Relaxed point defects in ZnMg4O5 (I4/m)

Each is one defect in a periodic cell, named by the atoms that it adds and removes. Nearby atoms may have rearranged, and its site needn't be the most stable one. Unless it was free, the lattice is the bulk crystal's, which may come from another functional.

N in place of one O atom (Mg40NO49Zn10, charge +1, atomic moments summing to 1.6 μB), loosely relaxed in r2SCAN:
100
Lattice="6.6708 6.6708 4.215 -6.6708 0 8.43 10.0062 -3.3354 2.1075" pbc="T T T"
Mg 7.355 -1.998 2.109
Mg 4.685 -0.676 2.107
N 0.002 -0.001 2.106
O 6.685 -0.006 2.116
Mg 2.08 0.754 2.102
O 4.045 1.306 2.105
O 7.408 -2.056 4.214
Mg 2.656 -1.339 4.211
Mg 9.338 -1.24 4.214
O 4.643 -0.69 4.207
O 11.328 -0.653 4.214
Zn 0.002 0.001 4.225
Zn 6.672 0.002 4.212
O 2.021 0.68 4.199
O 8.708 0.701 4.214
Mg 4.03 1.335 4.214
Mg 10.696 1.356 4.212
O 5.996 2.026 4.213
Mg 1.347 2.671 4.218
Mg 8.01 2.651 4.211
O 3.338 3.335 4.214
O 10.003 3.348 4.225
Mg 5.328 3.998 4.209
O 7.343 4.653 4.223
O 5.366 -2.658 6.317
Mg 7.352 -2.001 6.321
O 2.652 -1.313 6.318
O 9.339 -1.319 6.311
Mg -2.002 -0.685 6.323
Mg 4.672 -0.687 6.32
O 0.003 -0.003 6.291
O 6.677 -0.014 6.309
Mg 2.005 0.678 6.323
Mg 8.671 0.683 6.325
O -2.648 1.298 6.318
O 4.015 1.288 6.315
O 10.685 1.308 6.321
Mg -0.677 2.001 6.322
Mg 5.984 1.977 6.323
Mg 12.65 1.999 6.32
O 1.303 2.647 6.32
O 7.972 2.633 6.321
O 14.66 2.653 6.335
Zn 3.326 3.314 6.326
Zn 10.008 3.333 6.322
O 5.352 3.986 6.321
O 12.038 4.025 6.328
Mg 7.342 4.574 6.321
O 9.273 5.391 6.319
Mg 4.596 5.916 6.324
Mg 5.341 -2.652 8.425
O 0.687 -2.023 8.432
Mg 2.659 -1.332 8.426
O -2.025 -0.678 8.432
O 4.64 -0.688 8.428
Zn 0.006 -0.001 8.437
Zn 6.672 -0.004 8.427
O -4.649 0.685 8.438
O 2.027 0.676 8.429
O 8.704 0.675 8.425
Mg -2.64 1.34 8.422
Mg 4.017 1.332 8.428
Mg 10.679 1.332 8.428
O -0.673 2.023 8.426
O 5.991 2.026 8.429
O 12.637 2.028 8.429
Mg 8.007 2.641 8.43
Mg 1.338 2.656 8.429
O 3.332 3.335 8.431
O 9.997 3.339 8.418
Mg 5.326 3.995 8.435
Mg 11.996 4.011 8.428
O 0.677 4.647 8.431
O 7.343 4.651 8.419
Mg 2.644 5.328 8.435
O 4.653 5.984 8.419
O 2.667 -1.318 10.545
Mg 4.684 -0.661 10.53
O 6.679 -0.002 10.534
Mg 2.004 0.693 10.535
Mg 8.672 0.678 10.535
O 4.019 1.309 10.536
Mg -0.667 2.002 10.536
Mg 5.994 2.002 10.536
O 1.308 2.659 10.54
O 7.983 2.658 10.535
Zn 3.339 3.338 10.538
Zn 10.005 3.335 10.528
O -1.3 4.022 10.537
O 5.371 4.022 10.537
Mg 0.68 4.667 10.535
Mg 7.352 4.666 10.538
O 2.651 5.371 10.539
Zn 6.683 0.02 12.639
O 5.995 2.046 12.649
Mg 8.005 2.656 12.642
Mg 5.338 4.02 12.644
Mg 2.659 5.336 12.643
O 10.007 3.336 12.674
Zn 10.008 3.333 14.739

N in place of one O atom (Mg40NO49Zn10, atomic moments summing to 0.8 μB), loosely relaxed in r2SCAN:
100
Lattice="6.6708 6.6708 4.215 -6.6708 0 8.43 10.0062 -3.3354 2.1075" pbc="T T T"
Zn 0.008 -0.005 0.014
Mg 7.349 -1.998 2.108
Mg 4.679 -0.683 2.102
N 0.002 -0.002 2.102
Mg 2.015 0.682 2.095
O 4.028 1.3 2.098
O 7.326 -2.014 4.213
Mg 2.661 -1.34 4.203
Mg 9.325 -1.324 4.211
O 4.633 -0.683 4.212
O 11.331 -0.654 4.207
Zn -0.003 0.002 4.191
Zn 6.67 -0.003 4.213
O 2.026 0.68 4.207
O 8.707 0.689 4.208
Mg 4.018 1.332 4.207
Mg 10.693 1.339 4.208
O 5.99 2.026 4.208
Mg 1.341 2.66 4.203
Mg 8.009 2.651 4.209
O 3.338 3.334 4.209
Mg 5.335 4.007 4.213
O 7.357 4.636 4.205
O 5.361 -2.655 6.324
Mg 7.345 -1.998 6.315
O 2.652 -1.311 6.319
O 9.325 -1.305 6.321
Mg -1.996 -0.68 6.314
Mg 4.669 -0.683 6.319
O 0.004 0 6.293
O 6.672 0 6.324
Mg 2 0.677 6.313
Mg 8.672 0.682 6.314
O -2.649 1.302 6.316
O 4.016 1.293 6.316
O 10.692 1.307 6.318
Mg -0.677 1.997 6.315
Mg 5.988 1.993 6.318
Mg 12.663 2.001 6.316
O 7.974 2.644 6.316
O 1.306 2.652 6.315
O 14.655 2.652 6.318
Zn 3.339 3.333 6.318
Zn 10.012 3.338 6.312
O 5.352 3.987 6.318
O 12.047 4.017 6.315
Mg 7.357 4.657 6.313
O 9.357 5.348 6.312
Mg 4.66 5.986 6.323
Mg 5.336 -2.657 8.427
O 0.688 -2.026 8.422
Mg 2.659 -1.339 8.427
O -2.021 -0.683 8.418
O 4.639 -0.686 8.426
Zn 0.005 0 8.428
Zn 6.673 -0.001 8.426
O -4.634 0.683 8.418
O 2.03 0.68 8.422
O 8.709 0.683 8.421
Mg -2.647 1.334 8.421
Mg 4.017 1.332 8.424
Mg 10.688 1.336 8.424
O -0.679 2.029 8.421
O 5.99 2.03 8.426
O 12.653 2.034 8.425
Mg 1.338 2.654 8.422
Mg 8.009 2.651 8.422
O 3.333 3.334 8.428
O 10.006 3.333 8.423
Mg 5.334 4.009 8.422
Mg 12.003 4.018 8.425
O 0.683 4.64 8.429
O 7.357 4.642 8.425
Mg 2.652 5.333 8.424
O 4.64 5.986 8.431
O 2.655 -1.31 10.531
Mg 4.677 -0.675 10.534
O 0.005 0.001 10.532
O 6.678 0 10.528
Mg 2.003 0.681 10.532
Mg 8.673 0.68 10.529
O 4.022 1.304 10.529
Mg -0.677 1.997 10.533
Mg 5.995 2.001 10.53
O 1.303 2.649 10.531
O 7.983 2.654 10.533
Zn 3.339 3.336 10.53
Zn 10.007 3.335 10.528
O -1.301 4.018 10.531
O 5.372 4.019 10.53
Mg 0.682 4.67 10.535
Mg 7.352 4.672 10.529
O 2.654 5.366 10.531
Zn 6.674 0.003 12.639
O 5.994 2.041 12.638
Mg 8.01 2.657 12.642
O 3.339 3.334 12.632
Mg 5.342 4.016 12.638
Mg 2.665 5.331 12.639
O 10.007 3.333 12.666

N in place of one O atom (Mg96NO119Zn24, charge -1), relaxed in r2SCAN:
240
Lattice="0 13.3416 0 -13.3416 0 0 -6.6708 6.6708 12.6449" pbc="T T T"
Mg -9.325 1.337 0.001
Mg -2.653 1.33 0.005
Mg -12.011 2.652 0.005
Mg -5.34 2.657 0
Mg -1.338 4.017 0.001
Mg -10.685 5.34 -0.001
Mg -2.657 8.002 0
Mg -12.004 9.325 0.001
Mg -8.002 10.685 -0.001
Mg -1.33 10.69 0.005
Mg -10.69 12.012 0.004
Mg -4.017 12.004 0.001
Zn -13.345 13.345 0.12
O -9.311 1.307 2.108
O -2.695 1.329 2.108
Mg -14.013 1.979 2.109
Mg -7.355 2.003 2.108
O -12.012 2.695 2.108
O -5.383 2.655 2.108
Zn -10.012 3.334 2.108
Zn -3.333 3.329 2.109
O -7.979 4.026 2.108
O -1.307 4.03 2.108
Mg -12.661 4.674 2.108
Mg -5.995 4.669 2.107
O -10.687 5.383 2.108
O -4.026 5.362 2.108
Mg -8.673 5.995 2.107
Mg -2.003 5.987 2.108
O -13.342 6.671 2.108
O -6.671 6.671 2.107
Mg -4.669 7.347 2.107
Mg -11.339 7.354 2.108
O -9.315 7.979 2.107
O -2.655 7.959 2.108
Mg -14.022 8.668 2.107
Mg -7.347 8.672 2.108
O -12.035 9.311 2.107
O -5.363 9.315 2.108
Zn -10.009 10.012 2.106
Zn -3.33 10.008 2.107
O -1.329 10.646 2.107
O -7.959 10.686 2.107
Mg -5.988 11.338 2.107
Mg -12.671 11.363 2.106
O -10.646 12.012 2.107
O -4.03 12.035 2.107
Mg -8.668 12.661 2.107
Mg -1.979 12.671 2.108
N -13.342 13.342 2.107
O -6.671 13.341 2.107
Mg -11.363 14.012 2.107
Mg -4.674 14.022 2.108
Zn -13.339 13.339 4.093
Mg -12.011 2.651 4.21
Mg -5.34 2.656 4.216
O -10.001 3.349 4.222
O -3.349 3.341 4.223
Mg -14.679 4.017 4.215
Mg -8.008 4.018 4.217
O -5.99 4.641 4.219
O -12.654 4.653 4.22
Mg -10.685 5.34 4.216
Mg -4.018 5.333 4.218
O -15.378 5.982 4.219
O -8.7 5.991 4.219
Zn -13.341 6.67 4.216
Zn -6.669 6.669 4.223
O -11.305 7.359 4.218
O -4.641 7.351 4.219
Mg -9.323 8.007 4.217
Mg -2.656 8.001 4.215
O -14.029 8.689 4.22
O -7.351 8.699 4.219
Mg -12.004 9.324 4.214
Mg -5.334 9.323 4.217
O -9.993 10 4.221
O -3.341 9.993 4.222
Mg -14.672 10.689 4.21
Mg -8.002 10.684 4.215
O -12.641 11.266 4.238
O -5.983 11.304 4.218
Mg -10.689 12.011 4.21
Mg -4.017 12.004 4.214
O -15.416 12.64 4.238
O -8.689 12.654 4.22
Zn -6.67 13.341 4.216
O -11.266 14.042 4.238
O -4.653 14.029 4.22
Mg -9.324 14.678 4.214
Mg -2.651 14.671 4.21
O -14.042 15.416 4.238
O -7.359 15.378 4.218
Zn -16.673 3.333 6.32
Zn -10.009 3.333 6.319
O -14.649 4.03 6.33
O -7.973 4.024 6.328
Mg -12.663 4.669 6.322
Mg -5.992 4.671 6.329
O -10.69 5.371 6.327
O -4.024 5.369 6.328
Mg -15.344 5.991 6.325
Mg -8.67 5.992 6.329
O -13.342 6.671 6.328
O -6.67 6.67 6.333
Mg -4.671 7.35 6.329
Mg -11.339 7.35 6.325
O -15.993 7.971 6.327
O -9.318 7.973 6.328
Mg -14.02 8.672 6.322
Mg -7.35 8.67 6.329
O -12.035 9.312 6.33
O -5.369 9.317 6.328
Zn -10.011 10.009 6.318
Zn -3.335 10.01 6.318
O -14.648 10.685 6.325
O -7.971 10.69 6.327
Mg -12.664 11.345 6.306
Mg -5.992 11.339 6.325
O -10.686 12.036 6.325
O -4.03 12.034 6.33
Mg -15.338 12.663 6.305
Mg -8.672 12.663 6.322
O -13.342 13.342 6.295
O -6.671 13.341 6.328
Mg -11.345 14.02 6.306
Mg -4.67 14.02 6.322
O -15.998 14.648 6.326
O -9.312 14.649 6.33
Mg -14.02 15.338 6.306
Mg -7.351 15.344 6.325
O -12.036 15.998 6.325
O -5.371 15.993 6.327
O -12.657 4.638 8.429
O -5.985 4.64 8.438
Mg -17.357 5.337 8.435
Mg -10.686 5.336 8.433
O -15.374 5.986 8.431
O -8.701 5.985 8.438
Zn -13.342 6.671 8.43
O -11.309 7.355 8.432
O -4.64 7.356 8.438
Mg -15.998 8.006 8.433
Mg -9.326 8.005 8.435
O -14.026 8.703 8.429
O -7.356 8.701 8.438
Mg -12.007 9.327 8.427
Mg -5.337 9.326 8.435
O -16.677 10.006 8.429
O -10.006 10.006 8.43
Mg -14.676 10.687 8.424
Mg -8.007 10.685 8.433
O -12.657 11.312 8.422
O -5.987 11.309 8.431
Mg -17.357 12.006 8.427
Mg -10.687 12.007 8.425
O -15.373 12.656 8.422
O -8.703 12.657 8.429
Zn -13.344 13.343 8.403
Zn -6.671 13.342 8.431
O -11.312 14.027 8.423
O -4.639 14.026 8.429
Mg -15.998 14.676 8.425
Mg -9.327 14.677 8.427
O -14.027 15.372 8.422
O -7.355 15.374 8.431
Mg -12.008 15.997 8.425
Mg -5.336 15.997 8.433
O -16.677 16.677 8.43
O -10.006 16.677 8.43
Mg -14.677 17.356 8.427
Mg -8.005 17.357 8.435
Zn -6.669 6.669 8.457
Mg -15.343 5.992 10.538
O -13.342 6.67 10.533
Mg -11.34 7.349 10.538
O -15.983 7.978 10.53
O -9.327 7.977 10.535
Mg -14.021 8.673 10.535
O -18.706 9.327 10.535
O -12.041 9.322 10.533
Zn -16.678 10.002 10.541
Zn -10.001 10.002 10.542
O -14.644 10.695 10.532
O -7.978 10.7 10.53
Mg -12.662 11.342 10.531
Mg -5.992 11.34 10.538
O -17.361 12.041 10.533
O -10.695 12.039 10.532
Mg -15.341 12.662 10.531
Mg -8.673 12.661 10.535
O -13.342 13.342 10.527
O -6.671 13.341 10.533
Mg -18.01 14.021 10.535
Mg -11.342 14.02 10.531
O -15.988 14.644 10.532
O -9.322 14.641 10.533
Mg -14.021 15.341 10.531
Mg -7.349 15.342 10.538
O -18.705 15.983 10.53
O -12.04 15.988 10.532
Zn -16.681 16.679 10.539
Zn -10.003 16.679 10.54
O -14.642 17.361 10.533
O -7.977 17.356 10.534
Mg -12.662 18.009 10.535
O -17.356 18.706 10.534
O -10.7 18.705 10.53
Mg -8.667 5.992 10.554
O -6.671 6.671 10.564
Mg -18.016 7.349 10.554
Mg -7.349 8.667 10.554
Mg -5.993 18.015 10.554
Zn -13.342 6.671 12.643
O -17.938 7.372 12.622
O -11.324 7.359 12.64
O -14.03 8.707 12.641
O -7.372 8.746 12.622
O -16.671 10.02 12.638
O -10.02 10.012 12.639
Mg -14.679 10.689 12.643
O -19.325 11.324 12.64
O -12.662 11.313 12.641
Mg -10.689 12.004 12.643
O -15.372 12.661 12.641
O -8.707 12.653 12.642
Zn -13.344 13.343 12.636
Zn -6.671 13.342 12.643
O -17.976 14.03 12.641
O -11.312 14.022 12.641
Mg -15.995 14.679 12.642
O -14.022 15.371 12.641
O -7.359 15.36 12.64
Mg -12.004 15.994 12.643
O -16.664 16.671 12.637
O -10.012 16.663 12.638
O -19.312 17.938 12.622
O -12.653 17.976 12.641
O -15.36 19.324 12.64
O -8.746 19.311 12.622
